Relaxed structures: Fm-3m Pt(111) on Cmcm FeAl6(001)

14 cells of Pt(111) on 4 of FeAl6(001), with [2-31] along [100]; the film is strained by +0.2% and +0.1% in the plane and +0.0% along its normal. The learned potential PET-MAD placed the film on the substrate, for up to three pairs of terminations. DFT then relaxed up to 6 Å on each side of the interface, with the rest of the substrate held and the rest of the film rigid, and the same atoms of each slab alone.

The interface (Al72Fe12Pt84), relaxed in r2SCAN+rVV10:
168
Lattice="5.5664 4.8275 0 -8.3734 9.655 0 0 0 38.4" pbc="T T F"
Al -0.769 6.504 6.601
Al 4.108 6.504 6.601
Al -4.956 11.331 6.601
Al -0.079 11.331 6.601
Al 0.915 2.515 7.777
Al -1.933 4.271 7.784
Al 2.944 4.271 7.784
Al -3.272 7.342 7.777
Al 1.605 7.342 7.777
Al -6.119 9.099 7.784
Al -1.243 9.099 7.784
Al -2.582 12.169 7.777
Fe -0.169 0.196 7.987
Fe -4.356 5.023 7.987
Fe 0.521 5.023 7.987
Fe -3.666 9.851 7.987
Al -1.476 1.702 9.22
Al -5.663 6.529 9.22
Al -0.787 6.529 9.22
Al -4.973 11.357 9.22
Al 0.969 0.858 10.034
Al -0.295 3.987 10.035
Al 4.581 3.987 10.035
Al -3.217 5.686 10.034
Al 1.659 5.686 10.034
Al -4.482 8.814 10.035
Al 0.395 8.814 10.035
Al -2.528 10.513 10.034
Al -2.723 3.139 10.88
Al 2.154 3.139 10.88
Al -6.909 7.967 10.88
Al -2.033 7.967 10.88
Al -0.207 2.285 12.197
Fe -4.027 4.643 12.197
Fe 0.85 4.643 12.197
Al -1.543 5.356 12.197
Al 3.334 5.356 12.197
Al -4.394 7.113 12.197
Al 0.483 7.113 12.197
Fe -8.213 9.471 12.197
Fe -3.337 9.471 12.197
Al -5.73 10.183 12.197
Al -0.853 10.183 12.197
Al -3.704 11.94 12.197
Al -2.71 3.125 13.51
Al 2.167 3.125 13.51
Al -6.897 7.952 13.51
Al -2.02 7.952 13.51
Al 4.567 4.006 14.334
Al -3.283 5.698 14.294
Al -4.481 8.835 14.338
Al -2.566 10.529 14.336
Al 0.906 0.916 14.365
Al -0.267 3.924 14.384
Al 1.576 5.743 14.354
Al 0.406 8.775 14.36
Al -0.854 6.553 15.36
Al -0.16 11.409 15.367
Al 3.951 6.601 15.511
Al -5.055 11.428 15.503
Al -2.093 4.327 16.292
Al 2.804 4.314 16.304
Al -3.312 7.305 16.34
Al -6.146 9.136 16.339
Al -2.606 12.234 16.34
Al -1.283 9.124 16.362
Fe 5.347 4.965 16.499
Fe 1.149 9.854 16.533
Al 0.818 2.471 16.608
Fe 0.412 4.969 16.58
Al 1.473 7.369 16.605
Fe -3.607 9.825 16.572
Al -5.359 7.095 18.3
Al 4.369 5.974 18.448
Al -0.56 6.517 18.351
Al -0.732 3.833 18.549
Al -4.514 12.836 18.454
Al 1.635 4.92 18.625
Al -3.139 5.455 18.561
Al -2.738 8.347 18.596
Al -7.552 9.088 18.576
Al 0.108 9.151 18.616
Al -4.942 10.066 18.554
Al -2.374 10.954 18.567
Pt -1.928 2.598 20.313
Pt 3.275 4.693 20.414
Pt -1.505 5.348 20.423
Pt 1.059 6.445 20.42
Pt -3.778 7.04 20.417
Pt -5.929 8.756 20.403
Pt -0.745 10.817 20.408
Pt -5.561 11.572 20.368
Pt -2.963 12.572 20.437
Pt 0.282 0.906 20.497
Pt 0.697 3.615 20.536
Pt -1.135 8.068 20.457
Pt -3.359 9.808 20.548
Pt 1.509 9.114 20.592
Pt 1.284 2.126 22.805
Pt -0.931 3.854 22.798
Pt 1.667 4.901 22.803
Pt -3.108 5.601 22.822
Pt 4.246 5.932 22.788
Pt -0.526 6.61 22.8
Pt -5.322 7.306 22.78
Pt 2.086 7.633 22.795
Pt -2.72 8.332 22.813
Pt -7.506 9.019 22.793
Pt -0.14 9.377 22.83
Pt -4.935 10.068 22.805
Pt -2.33 11.1 22.801
Pt -4.531 12.832 22.783
Pt -0.326 2.341 25.058
Pt 2.257 3.377 25.067
Pt -2.518 4.068 25.069
Pt 4.843 4.41 25.058
Pt 0.065 5.099 25.065
Pt -4.713 5.8 25.07
Pt 2.658 6.131 25.064
Pt -2.118 6.828 25.076
Pt 0.472 7.857 25.059
Pt -4.319 8.549 25.052
Pt -1.732 9.588 25.074
Pt -6.514 10.268 25.071
Pt -3.93 11.313 25.058
Pt -1.34 12.343 25.064
Pt 0.267 0.826 27.303
Pt -1.924 2.55 27.303
Pt 0.662 3.584 27.303
Pt 3.248 4.619 27.303
Pt -1.53 5.308 27.303
Pt 1.056 6.343 27.303
Pt -3.722 7.032 27.303
Pt -1.136 8.067 27.303
Pt -5.914 8.756 27.303
Pt 1.45 9.101 27.303
Pt -3.328 9.791 27.303
Pt -0.742 10.825 27.303
Pt -5.52 11.515 27.303
Pt -2.934 12.55 27.303
Pt 1.263 2.091 29.55
Pt -0.929 3.815 29.55
Pt 1.657 4.85 29.55
Pt -3.121 5.539 29.55
Pt 4.243 5.884 29.55
Pt -0.535 6.574 29.55
Pt -5.313 7.263 29.55
Pt 2.051 7.608 29.55
Pt -2.727 8.298 29.55
Pt -7.505 8.987 29.55
Pt -0.141 9.332 29.55
Pt -4.919 10.022 29.55
Pt -2.333 11.056 29.55
Pt -4.525 12.78 29.55
Pt -0.328 2.324 31.837
Pt 2.258 3.359 31.837
Pt -2.52 4.048 31.837
Pt 4.844 4.393 31.837
Pt 0.066 5.083 31.837
Pt -4.712 5.772 31.837
Pt 2.652 6.117 31.837
Pt -2.126 6.807 31.837
Pt 0.46 7.841 31.837
Pt -4.318 8.531 31.837
Pt -1.732 9.565 31.837
Pt -6.51 10.255 31.837
Pt -3.924 11.29 31.837
Pt -1.338 12.324 31.837

The strained slab of Fm-3m Pt(111) alone (Pt84), relaxed in r2SCAN+rVV10:
84
Lattice="5.5664 4.8275 0 -8.3734 9.655 0 0 0 25.6" pbc="T T F"
Pt 0.249 0.92 7.195
Pt -1.943 2.644 7.195
Pt 0.643 3.678 7.195
Pt 3.229 4.713 7.195
Pt -1.549 5.402 7.195
Pt 1.037 6.437 7.195
Pt -3.741 7.126 7.195
Pt -1.155 8.161 7.195
Pt -5.933 8.851 7.195
Pt 1.431 9.195 7.195
Pt -3.346 9.885 7.195
Pt -0.76 10.919 7.195
Pt -5.538 11.609 7.195
Pt -2.952 12.644 7.195
Pt 1.242 2.173 9.467
Pt -0.95 3.897 9.467
Pt 1.636 4.932 9.467
Pt -3.142 5.621 9.467
Pt 4.222 5.966 9.467
Pt -0.556 6.656 9.467
Pt -5.334 7.345 9.467
Pt 2.03 7.69 9.467
Pt -2.748 8.38 9.467
Pt -7.526 9.069 9.467
Pt -0.162 9.414 9.467
Pt -4.94 10.104 9.467
Pt -2.354 11.138 9.467
Pt -4.546 12.863 9.467
Pt -0.349 2.385 11.696
Pt 2.237 3.419 11.696
Pt -2.541 4.109 11.696
Pt 4.823 4.454 11.696
Pt 0.045 5.143 11.696
Pt -4.733 5.833 11.696
Pt 2.631 6.178 11.696
Pt -2.147 6.867 11.696
Pt 0.439 7.902 11.696
Pt -4.338 8.591 11.696
Pt -1.752 9.626 11.696
Pt -6.53 10.316 11.696
Pt -3.944 11.35 11.696
Pt -1.358 12.385 11.696
Pt 0.258 0.865 13.922
Pt -1.934 2.589 13.922
Pt 0.652 3.624 13.922
Pt 3.238 4.658 13.922
Pt -1.54 5.348 13.922
Pt 1.046 6.383 13.922
Pt -3.732 7.072 13.922
Pt -1.145 8.107 13.922
Pt -5.923 8.796 13.922
Pt 1.441 9.141 13.922
Pt -3.337 9.831 13.922
Pt -0.751 10.865 13.922
Pt -5.529 11.555 13.922
Pt -2.943 12.589 13.922
Pt 1.253 2.131 16.169
Pt -0.939 3.855 16.169
Pt 1.647 4.889 16.169
Pt -3.131 5.579 16.169
Pt 4.233 5.924 16.169
Pt -0.545 6.614 16.169
Pt -5.323 7.303 16.169
Pt 2.041 7.648 16.169
Pt -2.737 8.338 16.169
Pt -7.514 9.027 16.169
Pt -0.15 9.372 16.169
Pt -4.928 10.062 16.169
Pt -2.342 11.096 16.169
Pt -4.534 12.82 16.169
Pt -0.338 2.364 18.456
Pt 2.248 3.398 18.456
Pt -2.53 4.088 18.456
Pt 4.834 4.433 18.456
Pt 0.056 5.122 18.456
Pt -4.722 5.812 18.456
Pt 2.642 6.157 18.456
Pt -2.136 6.847 18.456
Pt 0.451 7.881 18.456
Pt -4.327 8.571 18.456
Pt -1.741 9.605 18.456
Pt -6.519 10.295 18.456
Pt -3.933 11.329 18.456
Pt -1.347 12.364 18.456

The interface (Al72Fe12Pt84), relaxed in r2SCAN+rVV10:
168
Lattice="5.5664 4.8275 0 -8.3734 9.655 0 0 0 38.4" pbc="T T F"
Al 0.75 2.541 6.981
Al -1.936 4.451 6.98
Al 2.941 4.451 6.98
Al -3.436 7.369 6.981
Al 1.44 7.369 6.981
Al -6.122 9.278 6.98
Al -1.246 9.278 6.98
Al -2.747 12.196 6.981
Fe -0.136 0.156 7.235
Fe -4.322 4.984 7.235
Fe 0.554 4.984 7.235
Fe -3.632 9.811 7.235
Al -1.549 1.79 8.09
Al -5.736 6.618 8.09
Al -0.859 6.618 8.09
Al -5.046 11.445 8.09
Al 0.926 0.887 9.225
Al -0.321 4.034 9.226
Al 4.556 4.034 9.226
Al -3.261 5.714 9.225
Al 1.616 5.714 9.225
Al -4.507 8.862 9.226
Al 0.369 8.862 9.226
Al -2.571 10.542 9.225
Al -2.72 3.136 10
Al 2.156 3.136 10
Al -6.907 7.963 10
Al -2.031 7.963 10
Al -0.215 2.293 11.361
Fe -4.029 4.644 11.395
Fe 0.848 4.644 11.395
Al -1.554 5.366 11.361
Al 3.323 5.366 11.361
Al -4.402 7.121 11.361
Al 0.474 7.121 11.361
Fe -8.215 9.472 11.395
Fe -3.339 9.472 11.395
Al -5.74 10.194 11.361
Al -0.864 10.194 11.361
Al -3.712 11.948 11.361
Al -2.71 3.125 12.665
Al 2.167 3.125 12.665
Al -6.897 7.952 12.665
Al -2.02 7.952 12.665
Al -0.252 3.919 13.515
Al 1.698 5.643 13.488
Al -3.298 5.736 13.518
Al 0.343 8.886 13.534
Al -4.47 8.809 13.557
Al -7.332 10.468 13.561
Al -2.533 10.518 13.578
Al -3.753 13.537 13.565
Al 4.183 6.402 14.136
Al -0.764 6.477 14.181
Al -5.033 11.375 14.574
Al -0.17 11.431 14.61
Al -2.035 4.352 15.497
Al 1.517 7.396 15.505
Al 2.872 4.254 15.64
Fe 0.525 5.038 15.599
Al -6.118 9.067 15.625
Al -3.302 7.359 15.713
Al -2.655 12.18 15.721
Al 0.868 2.487 15.788
Fe -4.372 5.046 15.762
Al -1.247 9.23 15.784
Fe 5.371 4.985 15.859
Fe -3.69 9.853 15.851
Al 3.825 6.645 16.593
Al -0.851 6.625 16.731
Al -5.316 11.05 17.338
Al -0.501 4.137 17.563
Al -0.095 11.098 17.663
Al 0.638 8.56 17.813
Al 4.195 4.154 17.95
Al 1.534 5.868 17.887
Al -4.458 8.651 17.891
Al -3.007 5.74 17.962
Al -7.136 8.595 17.985
Al -2.775 10.829 18.008
Al 0.187 1.441 18.274
Al 1.828 3.355 18.316
Al -1.885 8.296 18.297
Al -2.513 3.044 18.57
Pt -4.384 11.916 19.638
Pt -4.3 7.028 19.761
Pt -5.699 9.543 19.836
Pt -0.088 4.601 19.914
Pt -0.176 9.465 19.934
Pt -1.506 11.846 19.903
Pt 1.229 7.101 20.02
Pt -2.886 14.216 20.044
Pt 2.693 4.77 20.053
Pt -2.978 9.455 20.081
Pt -2.905 4.683 20.229
Pt -1.49 6.959 20.221
Pt -1.357 2.151 20.382
Pt 1.3 2.208 20.357
Pt -5.686 7.795 22.269
Pt -4.316 10.22 22.345
Pt -2.883 12.579 22.332
Pt 2.763 2.975 22.441
Pt -4.339 5.428 22.399
Pt 1.304 5.418 22.405
Pt -2.936 7.797 22.4
Pt -0.114 7.832 22.42
Pt -7.044 10.153 22.448
Pt -1.528 10.215 22.362
Pt 4.109 5.329 22.495
Pt -1.481 5.379 22.48
Pt 2.662 7.813 22.477
Pt -0.054 3.024 22.553
Pt -4.32 8.589 24.642
Pt -0.079 1.348 24.716
Pt 4.107 3.75 24.697
Pt -1.508 3.778 24.724
Pt 1.323 3.797 24.712
Pt -2.92 6.196 24.692
Pt -0.109 6.198 24.69
Pt 2.685 6.195 24.702
Pt -7.076 8.572 24.665
Pt -1.536 8.609 24.683
Pt 1.252 8.621 24.682
Pt -5.68 11.005 24.689
Pt -2.919 10.995 24.662
Pt -0.145 11.023 24.656
Pt -1.52 2.167 26.928
Pt 1.267 2.167 26.928
Pt -2.916 4.581 26.928
Pt -0.13 4.581 26.928
Pt 2.657 4.581 26.928
Pt -4.313 6.995 26.928
Pt -1.526 6.995 26.928
Pt 1.26 6.995 26.928
Pt -5.71 9.408 26.928
Pt -2.923 9.408 26.928
Pt -0.136 9.408 26.928
Pt -4.32 11.822 26.928
Pt -1.533 11.822 26.928
Pt -2.93 14.236 26.928
Pt -0.126 2.973 29.176
Pt 2.66 2.973 29.176
Pt -4.309 5.387 29.176
Pt -1.523 5.387 29.176
Pt 1.264 5.387 29.176
Pt 4.05 5.387 29.176
Pt -5.706 7.801 29.176
Pt -2.92 7.801 29.176
Pt -0.133 7.801 29.176
Pt 2.654 7.801 29.176
Pt -7.103 10.214 29.176
Pt -4.316 10.214 29.176
Pt -1.53 10.214 29.176
Pt -2.926 12.628 29.176
Pt -0.12 1.365 31.463
Pt -1.517 3.779 31.463
Pt 1.27 3.779 31.463
Pt 4.056 3.779 31.463
Pt -2.914 6.193 31.463
Pt -0.127 6.193 31.463
Pt 2.659 6.193 31.463
Pt -7.097 8.606 31.463
Pt -4.311 8.606 31.463
Pt -1.524 8.606 31.463
Pt 1.263 8.606 31.463
Pt -5.707 11.02 31.463
Pt -2.921 11.02 31.463
Pt -0.134 11.02 31.463

The interface (Al72Fe12Pt84), relaxed in r2SCAN+rVV10:
168
Lattice="5.5664 4.8275 0 -8.3734 9.655 0 0 0 38.4" pbc="T T F"
Al -0.574 3.994 6.861
Al 4.303 3.994 6.861
Al -4.761 8.821 6.861
Al 0.116 8.821 6.861
Al -3.199 5.248 6.963
Al 1.678 5.248 6.963
Al -7.386 10.076 6.963
Al -2.509 10.076 6.963
Al -0.924 6.539 7.582
Al 3.952 6.539 7.582
Al -5.111 11.366 7.582
Al -0.234 11.366 7.582
Al 0.786 2.494 8.888
Al -3.401 7.321 8.888
Al 1.476 7.321 8.888
Al -2.711 12.149 8.888
Fe 0.436 4.984 9.105
Fe 5.313 4.984 9.105
Fe -3.75 9.811 9.105
Fe 1.126 9.811 9.105
Al -2.041 4.25 9.221
Al 2.835 4.25 9.221
Al -6.228 9.077 9.221
Al -1.351 9.077 9.221
Al -0.884 6.528 10.292
Al 3.993 6.528 10.292
Al -5.071 11.355 10.292
Al -0.194 11.355 10.292
Al 0.875 0.909 11.234
Al -0.266 3.935 11.226
Al -3.312 5.737 11.234
Al 1.565 5.737 11.234
Al -4.453 8.762 11.226
Al 0.424 8.762 11.226
Al -2.622 10.564 11.234
Al -3.763 13.59 11.226
Al -2.71 3.125 12.083
Al 2.167 3.125 12.083
Al -6.897 7.952 12.083
Al -2.02 7.952 12.083
Al -0.207 2.285 13.396
Fe -4.027 4.643 13.396
Fe 0.85 4.643 13.396
Al -1.543 5.356 13.396
Al 3.334 5.356 13.396
Al -4.394 7.113 13.396
Al 0.483 7.113 13.396
Fe -8.213 9.471 13.396
Fe -3.337 9.471 13.396
Al -5.73 10.183 13.396
Al -0.853 10.183 13.396
Al -3.704 11.94 13.396
Al 2.108 3.093 14.684
Al -2.037 7.945 14.683
Al 2.788 7.955 14.697
Al -1.376 12.743 14.666
Al -0.361 4.024 15.613
Al 1.744 5.57 15.605
Al -3.132 5.659 15.614
Al -4.488 8.769 15.622
Al 0.367 8.867 15.618
Al -7.324 10.383 15.582
Al -2.463 10.434 15.649
Al -3.818 13.577 15.648
Al -1.36 1.625 16.072
Al -4.905 11.232 16.135
Al -5.619 6.488 16.183
Al -0.643 6.523 16.21
Al 2.018 7.655 17.443
Al 1.305 2.812 17.47
Fe -0.185 0.305 17.6
Fe 0.552 5.115 17.685
Fe -4.301 5.259 17.688
Al -2.701 7.584 17.712
Fe -3.715 9.86 17.705
Al -2.063 12.555 17.787
Al -1.906 4.947 18.139
Al 2.971 5.114 18.147
Al -1.181 9.921 18.199
Al -6.221 10.042 18.258
Al -5.076 7.676 18.364
Al -1.078 2.424 18.488
Al -4.528 12.193 18.453
Al -0.265 7.368 18.59
Pt 1.906 3.708 19.841
Pt 1.843 8.572 19.854
Pt -2.471 11.132 19.906
Pt 0.5 1.418 20.093
Pt -2.261 6.346 20.106
Pt -3.684 13.623 20.147
Pt -5.024 6.115 20.202
Pt -6.504 8.52 20.198
Pt -3.676 8.639 20.157
Pt -0.926 3.952 20.29
Pt 0.618 6.089 20.339
Pt 3.258 6.26 20.348
Pt -0.949 8.767 20.382
Pt -5.177 10.928 20.371
Pt 1.883 2.192 22.496
Pt -2.315 4.61 22.507
Pt 3.298 4.566 22.529
Pt -3.69 7.011 22.502
Pt -0.91 6.989 22.549
Pt -7.86 9.423 22.514
Pt -3.667 11.842 22.485
Pt -0.919 11.778 22.487
Pt -0.869 2.188 22.562
Pt 0.533 4.566 22.576
Pt 1.885 7.051 22.552
Pt -5.1 9.365 22.581
Pt -2.352 9.444 22.57
Pt 0.505 9.41 22.556
Pt -2.299 2.989 24.798
Pt 0.506 2.975 24.801
Pt 3.28 2.973 24.783
Pt -3.693 5.389 24.78
Pt -0.906 5.387 24.805
Pt 1.896 5.396 24.798
Pt 4.666 5.393 24.8
Pt -5.102 7.786 24.806
Pt -2.32 7.802 24.796
Pt 0.472 7.799 24.808
Pt -6.499 10.221 24.796
Pt -3.719 10.231 24.804
Pt -0.928 10.221 24.806
Pt -2.311 12.635 24.775
Pt 0.469 1.369 27.036
Pt -0.928 3.783 27.036
Pt 1.859 3.783 27.036
Pt -5.111 6.197 27.036
Pt -2.325 6.197 27.036
Pt 0.462 6.197 27.036
Pt 3.249 6.197 27.036
Pt -6.508 8.61 27.036
Pt -3.721 8.61 27.036
Pt -0.935 8.61 27.036
Pt 1.852 8.61 27.036
Pt -5.118 11.024 27.036
Pt -2.331 11.024 27.036
Pt -3.728 13.438 27.036
Pt -0.924 2.175 29.283
Pt 1.862 2.175 29.283
Pt -2.321 4.589 29.283
Pt 0.466 4.589 29.283
Pt 3.252 4.589 29.283
Pt -3.718 7.003 29.283
Pt -0.931 7.003 29.283
Pt 1.856 7.003 29.283
Pt -7.901 9.416 29.283
Pt -5.114 9.416 29.283
Pt -2.328 9.416 29.283
Pt 0.459 9.416 29.283
Pt -3.724 11.83 29.283
Pt -0.938 11.83 29.283
Pt -2.315 2.981 31.57
Pt 0.471 2.981 31.57
Pt 3.258 2.981 31.57
Pt -3.712 5.395 31.57
Pt -0.925 5.395 31.57
Pt 1.861 5.395 31.57
Pt 4.648 5.395 31.57
Pt -5.109 7.808 31.57
Pt -2.322 7.808 31.57
Pt 0.465 7.808 31.57
Pt -6.505 10.222 31.57
Pt -3.719 10.222 31.57
Pt -0.932 10.222 31.57
Pt -2.329 12.636 31.57
